Relaxed structures: amorphous Ta51Ti32Hf17 oxide

A learned potential made each cell by melting and quenching, and DFT then relaxed it at 0 K.

A cell of the glass, with its volume free (Hf5O70Ta16Ti10), relaxed in r2SCAN+rVV10:
101
Lattice="11.0207 0 0 0 11.0207 0 0 0 11.0207" pbc="T T T"
O 4.614 0.41 0.265
O 7.315 9.088 0.309
Ti 1.093 9.916 0.535
Ta 5.28 4.951 0.659
Ti 8.998 10.229 0.746
O 9.918 2.737 0.815
O 1.779 2.364 0.941
O 0.833 8.104 0.897
Ta 5.732 8.051 0.924
O 10.096 6.353 0.987
O 6.779 4.119 1.321
Ta 8.076 2.564 1.432
O 8.271 0.654 1.495
O 4.192 8.989 1.465
O 10.723 10.732 1.766
Ti 4.108 10.795 1.816
O 3.853 4.118 1.902
O 4.812 6.401 1.891
O 9.134 8.809 2.028
O 2.188 10.56 2.059
Ti 10.381 7.641 2.329
O 0.848 4.258 2.528
Ta 2.414 2.916 2.725
O 6.501 8.208 2.68
O 5.732 10.721 2.831
O 3.837 1.523 2.974
O 8.947 3.799 3.034
O 6.943 2.209 3.069
Ti 3.877 5.504 3.384
O 2.568 6.779 3.451
Hf 0.677 10.701 3.46
O 10.038 6.413 3.63
O 1.206 1.716 3.663
Ti 10.612 4.654 3.706
O 0.631 8.641 3.665
Ta 6.27 9.251 4.217
Hf 5.354 1.187 4.295
O 2.814 4.006 4.264
Ti 7.683 3.415 4.377
O 10.058 0.3 4.575
O 5.063 5.309 4.62
Ta 1.526 7.425 4.945
O 7.866 8.54 4.939
O 4.557 10.295 4.87
O 7.021 0.001 5.087
O 5.867 2.945 5.114
O 10.707 3.367 5.079
O 0.823 5.582 5.162
O 5.421 7.929 5.328
O 1.595 10.985 5.401
O 8.414 2.268 5.455
O 7.447 4.989 5.538
Ti 0.453 1.839 5.556
O 2.847 8.635 5.756
Ta 8.734 0.414 5.937
O 4.11 1.299 6.132
O 3.014 6.327 6.064
Ti 2.038 4.657 6.221
Hf 7.329 7.041 6.171
O 0.271 7.963 6.282
Ta 3.207 10.585 6.256
Ta 5.728 4.307 6.449
O 1.781 2.692 6.541
O 10.531 1.071 6.92
Ta 4.26 7.588 6.97
O 5.635 6.102 7.092
O 9.016 6.868 7.072
O 9 9.89 7.124
O 3.903 3.96 7.167
O 6.518 8.235 7.723
O 4.038 9.406 7.68
O 8.342 1.189 7.774
O 6.537 3.337 7.806
Ta 10.151 8.213 7.792
O 1.663 5.113 7.89
O 2.648 0.415 8.023
Ta 3.169 2.278 7.976
O 0.181 9.856 8.209
O 3.655 6.796 8.581
O 6.118 10.796 8.634
Ta 9.979 0.145 8.722
O 4.678 1.7 8.981
Hf 6.808 1.688 8.961
O 0.174 7.272 9.126
Ti 2.994 5.226 9.247
O 8.781 8.381 9.228
Ta 7.07 9.227 9.29
O 2.208 3.076 9.369
O 10.875 1.66 9.47
Hf 4.131 10.604 9.493
O 8.298 10.872 9.841
O 4.496 4.422 10.046
O 5.234 8.9 10.094
O 0.07 4.638 10.239
O 2.364 10.107 10.353
O 10.508 10.278 10.53
O 7.415 2.376 10.681
Ta 0.433 2.89 10.746
O 2.298 5.913 10.783
Ta 0.463 6.47 10.752
O 6.134 6.479 10.879

A cell of the glass, with its volume free (Hf5O70Ta16Ti10), relaxed in r2SCAN+rVV10:
101
Lattice="11.128 0 0 0 11.128 0 0 0 11.128" pbc="T T T"
O 1.307 0.821 0.274
Ta 9.298 6.909 0.348
O 6.369 4.614 0.509
O 3.009 5.308 0.563
O 9.885 10.807 0.62
Ti 0.603 10.475 0.838
O 4.01 1.643 0.865
Ta 9.168 1.582 0.896
O 0.571 4.944 0.923
O 4.969 7.229 0.946
O 6.173 9.849 1.022
Hf 4.403 10.808 1.061
O 8.254 8.382 1.44
O 7.729 2.602 1.53
O 9.11 5.381 1.479
O 10.7 7.757 1.479
O 2.604 10.005 1.548
O 10.553 2.556 1.658
Ti 6.399 7.837 1.933
Ta 7.126 4.383 2.248
Ti 2.167 5.128 2.23
Hf 10.566 4.269 2.584
O 6.892 6.229 2.655
O 9.091 0.673 2.8
O 1.686 3.511 2.833
O 0.519 9.902 2.792
O 4.233 11.022 3.054
O 3.476 5.823 3.197
O 0.688 5.985 3.196
Ta 0.326 7.935 3.177
O 5.724 3.794 3.333
O 5.468 8.359 3.429
Ti 2.396 10.207 3.403
O 8.679 4.128 3.531
O 2.236 8.22 3.508
O 1.882 0.862 3.844
Hf 4.014 7.316 4.341
O 6.915 10.639 4.257
O 10.873 3.3 4.443
Ta 8.603 0.335 4.497
Ta 1.489 2.521 4.588
O 10.288 7.989 4.58
Ta 5.157 11.077 4.772
O 5.138 1.783 4.892
O 3.642 9.714 5.033
O 3.058 3.494 5.13
Ta 4.963 3.782 5.146
O 5.052 5.759 5.287
O 8.442 1.911 5.392
Ti 8.795 3.771 5.365
O 9.856 10.505 5.503
O 7.092 4.351 5.609
O 7.925 7.167 5.642
O 1.196 9.901 5.91
O 2.856 7.32 5.987
O 9.782 5.125 6.096
O 0.865 1.657 6.205
Hf 9.346 8.506 6.297
Ti 6.691 6.202 6.361
Ti 2.593 8.91 6.617
O 5.401 10.86 6.621
O 7.709 9.502 6.872
O 5.139 3.505 7.007
O 5.695 7.707 6.994
Ta 0.268 0.068 7.075
O 8.9 3.365 7.669
Ta 6.036 9.403 7.698
O 10.002 7.12 7.752
O 10.38 9.546 7.804
Ta 9.59 5.154 7.995
O 7.523 5.715 7.979
O 3.869 9.426 7.968
O 9.88 0.888 8.051
O 6.901 1.17 8.113
O 1.564 8.36 8.192
Ti 5.642 2.455 8.404
O 1.568 11.078 8.373
O 0.108 4.591 8.687
Ta 8.547 1.862 8.901
Ta 11.014 8.273 9.139
O 4.153 2.053 9.237
O 6.918 3.367 9.405
O 2.481 5.995 9.374
O 5.267 6.009 9.416
Ti 2.647 9.685 9.368
O 6.607 9.434 9.468
O 8.957 5.402 9.942
Ta 6.97 5.311 9.956
O 9.321 8.564 10.15
O 1.919 3.207 10.236
Ta 1.22 4.917 10.229
O 11.052 6.708 10.284
O 3.559 10.938 10.324
O 9.535 2.566 10.376
O 3.295 8.333 10.418
O 0.851 9.437 10.407
O 7.935 0.656 10.534
Ti 2.915 1.688 10.595
Ta 3.934 6.602 10.617
O 7.365 6.927 10.958
Hf 7.889 9.801 11.003

A cell of the glass, with its volume free (Hf5O70Ta16Ti10), relaxed in r2SCAN+rVV10:
101
Lattice="10.9556 0 0 0 10.9556 0 0 0 10.9556" pbc="T T T"
O 1.676 0.392 0.212
O 5.853 3.994 0.196
O 2.934 7.203 0.197
Ta 1.061 7.031 0.296
O 3.829 9.6 0.31
Ta 5.235 0.09 0.524
O 9.091 2.003 0.591
Ta 7.109 2.49 0.676
O 10.153 7.048 1.118
O 1.014 8.89 1.12
O 5.297 1.906 1.235
Ti 2.366 10.2 1.344
O 8.146 8.793 1.41
Ti 4.215 3.559 1.475
O 3.864 5.279 1.545
O 5.206 7.572 1.51
Ta 9.446 5.277 1.576
Ta 9.944 9.101 1.587
O 3.728 0.411 2.035
O 7.989 3.953 1.982
O 5.908 10.059 2.143
Ti 3.537 6.867 2.232
Ti 9.182 1.411 2.331
O 7.931 6.325 2.42
O 1.66 6.818 2.364
O 7.468 1.51 2.486
O 2.896 3.055 2.641
O 9.954 10.704 2.693
O 10.713 4.723 2.82
Hf 6.789 8.156 2.785
O 5.496 3.852 3.03
O 3.034 9.078 2.972
O 1.467 0.379 3.06
O 10.561 8.321 3.423
Ta 6.922 4.908 3.474
Ti 4.532 10.177 3.463
Ti 2.827 1.531 3.565
O 10.144 2.132 3.693
O 6.097 6.541 4.068
O 3.47 6.784 4.063
Hf 1.658 8.038 4.186
O 7.992 8.882 4.23
O 5.388 8.837 4.327
O 4.123 0.63 4.517
Ta 0.136 0.694 4.54
Ti 0.829 4.782 4.471
O 1.546 2.079 4.867
O 0.735 6.414 4.918
O 7.887 4.441 4.974
Ta 9.613 8.94 5.099
O 0.686 9.756 5.06
O 9.31 0.052 5.192
Ti 4.792 7.362 5.422
O 2.237 4.404 5.68
O 10.731 3.963 5.798
O 3.13 8.398 5.847
O 9.42 7.314 6.001
O 4.696 5.592 6.088
O 0.118 1.257 6.548
O 3.2 2.504 6.649
Ta 1.153 2.924 6.806
Hf 8.809 4.373 6.76
O 5.844 8.037 6.943
O 8.54 2.476 7.105
O 9.771 9.477 7.096
Hf 9.077 0.57 7.194
Ta 3.788 4.384 7.158
O 0.986 7.863 7.214
O 3.549 10.713 7.356
Ta 2.432 9.039 7.612
O 7.284 10.614 7.603
O 7.194 4.93 7.827
O 9.839 5.751 7.902
Ta 10.143 7.564 7.921
O 2.057 4.329 8.136
Ta 3.745 1.378 8.232
O 4.985 3.056 8.155
Ta 6.852 8.944 8.243
O 10.788 3.371 8.4
O 1.94 1.822 8.656
O 8.393 8.05 8.743
O 1.216 10.108 8.724
O 4.343 5.334 8.752
O 3.514 8.153 8.756
O 9.777 1 9.063
Ta 6.101 4.705 9.31
O 0.24 7.531 9.655
Ti 9.576 2.821 9.764
O 7.669 3.149 9.793
Ti 0.348 0.206 9.929
O 4.399 0.818 9.865
O 5.917 9.318 9.851
Ta 1.588 3.578 9.957
O 6.224 6.467 9.973
Hf 4.716 7.76 10.444
O 0.338 2.377 10.657
O 3.172 3.204 10.801
O 6.924 0.693 10.856
O 9.59 4.525 10.862
O 1.165 5.146 10.907
O 10.153 10.121 10.93

A cell of the glass, with its volume free (Hf5O70Ta16Ti10), relaxed in r2SCAN+rVV10:
101
Lattice="11.0416 0 0 0 11.0416 0 0 0 11.0416" pbc="T T T"
Ta 2.681 7.115 0.119
Ta 9.412 6.97 0.442
O 2.549 0.415 0.635
O 6.727 8.04 0.61
Ti 7.145 0.417 0.667
O 6.164 1.989 0.66
O 9.513 8.92 0.756
O 4.101 8.549 0.949
O 3.71 5.771 0.965
O 0.04 6.474 1.059
O 10.456 2.639 1.488
Ti 3.176 4.133 1.588
O 6.961 10.248 2.012
O 8.536 6.882 2.121
Ti 6.549 2.874 2.182
O 2.239 7.608 2.163
O 8.065 1.53 2.317
O 7.509 4.424 2.283
O 1.759 4.965 2.543
Ti 7.197 8.226 2.466
Hf 2.461 0.663 2.611
O 4.921 3.913 2.593
O 0.454 0.479 2.699
O 2.919 2.545 2.695
O 4.105 10.499 2.667
Ta 3.694 8.728 2.905
Ta 0.76 6.475 2.985
O 10.792 8.358 3.146
Ta 10.001 2.052 3.211
O 5.463 8.108 3.17
O 5.956 1.783 3.645
Ta 8.385 5.303 3.722
O 10.239 5.677 3.684
O 1.975 9.875 3.782
Hf 7.35 0.215 3.926
Ta 11.038 9.99 3.884
O 9.497 0.27 3.992
O 8.975 3.35 4.008
O 7.194 6.807 4.033
O 7.88 9.217 3.999
O 0.446 2.684 4.257
Hf 4.363 2.916 4.281
O 3.402 1.07 4.705
O 1.566 6.998 4.663
O 5.681 10.24 4.892
O 3.787 8.565 5.05
O 2.867 3.93 5.186
Hf 6.623 8.31 5.349
O 7.915 5.029 5.562
Ta 3.933 10.546 5.616
O 7.653 0.794 5.814
Ta 1.293 3.291 5.849
O 5.49 3.728 5.76
O 0.052 9.815 5.771
Ta 2.022 7.933 6.229
O 0.319 4.763 6.319
O 8.442 7.76 6.378
O 1.167 1.468 6.465
O 5.847 6.766 6.57
O 2.347 9.805 6.727
Ta 6.576 4.764 6.85
O 6.901 9.476 7.067
O 4.543 0.183 7.183
O 3.082 6.741 7.239
O 0.606 7.379 7.279
Ta 0.494 10.987 7.343
Ti 7.844 0.108 7.432
O 9.821 0.549 7.617
O 7.541 3.543 7.924
O 2.048 3.732 7.965
Hf 1.005 5.564 8.115
Ta 7.974 7.957 8.133
Ti 4.773 6.734 8.172
O 7.8 5.994 8.275
O 5.181 5.08 8.368
O 6.738 0.958 8.528
O 1.755 0.733 8.785
O 10.353 4.876 8.842
O 8.532 9.774 8.8
O 0.373 9.7 8.857
Ti 5.016 0.457 8.994
O 6.169 7.953 8.962
O 4.068 1.875 9.347
Ta 8.63 4.439 9.266
Ti 2.313 2.629 9.435
O 3.779 10.045 9.543
O 9.459 7.723 9.606
O 4.019 7.427 9.818
O 1.747 6.079 9.907
O 0.516 2.596 9.967
O 8.841 2.832 10.225
Ta 9.876 9.806 10.175
Ta 2.027 10.435 10.209
O 6.001 10.498 10.533
Ti 5.407 8.701 10.616
O 0.103 0.101 10.84
O 8.767 0.299 10.825
O 8.405 5.493 10.84
Ti 10.254 1.869 10.888
O 1.563 8.731 10.894
O 2.757 3.445 11.032

A cell of the glass, with its volume free (Hf6O72Ta16Ti10), relaxed in r2SCAN+rVV10:
104
Lattice="11.0039 0 0 0 11.0039 0 0 0 11.0039" pbc="T T T"
Ta 7.797 3.897 0.201
O 7.336 8.755 0.164
O 10.598 1.034 0.541
Ta 4.662 5.616 0.523
O 2.813 5.932 0.533
O 4.159 8.626 0.641
O 0.761 4.08 0.817
O 2.27 10.621 0.932
O 9.822 9.177 1.004
Ti 0.187 10.388 1.015
O 1.403 8.007 1.191
O 7.386 2.214 1.316
O 6.486 4.896 1.311
Hf 5.677 9.726 1.251
Ta 10.592 2.757 1.452
Ta 3.045 1.301 1.72
O 9.039 4.134 1.758
Ti 1.844 6.258 2.148
Ta 8.406 8.643 2.091
O 7.474 10.502 2.065
O 4.678 0.274 2.177
O 1.275 1.887 2.26
O 8.485 6.669 2.329
O 6.473 8.062 2.311
O 4.67 6.214 2.377
O 0.045 6.191 2.525
O 4.007 2.767 2.572
O 9.662 1.227 2.919
Ta 7.776 1.276 2.879
O 0.544 10.125 2.884
Ta 6.577 6.17 3.004
O 2.409 4.837 3.119
O 10.694 3.477 3.317
Ta 9.763 5.14 3.361
O 2.389 7.532 3.462
O 8.921 9.137 3.747
O 2.677 0.468 3.821
O 4.508 9.252 3.804
O 5.757 4.524 3.852
Hf 0.529 0.997 4.032
Ta 3.832 3.973 4.058
Ti 4.423 10.985 4.134
O 6.383 0.538 4.188
O 7.676 2.715 4.152
O 7.961 5.334 4.262
Ti 1.111 8.819 4.27
O 5.876 7.094 4.557
Ti 3.943 7.654 4.629
O 10.81 7.891 4.88
O 2.812 2.776 5.12
O 10.556 5.23 5.152
O 3.687 5.705 5.197
Ti 6.894 3.863 5.35
O 0.332 10.328 5.329
O 8.813 0.239 5.628
O 2.481 8.538 5.626
O 0.174 1.784 5.74
O 5.11 3.331 5.734
Hf 9.381 9.199 5.741
O 7.251 9.357 5.908
O 4.705 0.507 5.982
Ta 7.005 0.298 6.084
O 8.656 7.21 6.398
O 4.666 8.284 6.368
Hf 6.555 7.512 6.467
O 8.384 4.361 6.646
Ti 3.595 1.988 6.668
O 7.341 2.188 6.746
O 6.068 5.528 6.794
Ta 9.887 5.779 6.76
Ti 4.271 5.191 6.901
Hf 0.316 0.381 7.151
O 2.178 1.183 7.371
O 0.242 6.819 7.461
Ta 3.035 8.454 7.592
O 10.033 9.666 7.596
O 3.547 3.67 7.666
O 1.456 9.545 7.693
O 3.459 6.52 7.755
O 6.708 10.936 7.937
Ta 8.639 2.909 8.006
O 9.866 1.553 8.131
O 10.084 4.418 8.297
O 6.537 7.971 8.383
O 4.468 1.653 8.611
O 4.033 9.665 8.65
Hf 0.048 8.32 8.876
Ti 5.236 0.024 8.962
O 9.15 7.763 9.253
O 1.813 3.883 9.392
O 2.188 7.876 9.353
Ti 3.489 3.034 9.524
O 7.471 3.009 9.492
Ta 7.447 7.414 9.882
Ta 0.225 4.608 9.991
O 0.161 6.39 10.121
O 7.97 5.551 10.293
O 0.668 9.721 10.284
O 4.684 4.046 10.395
O 5.565 6.744 10.449
O 9.716 3.358 10.64
O 5.65 10.904 10.656
O 3.074 1.97 11.002
Ta 2.425 8.853 10.99
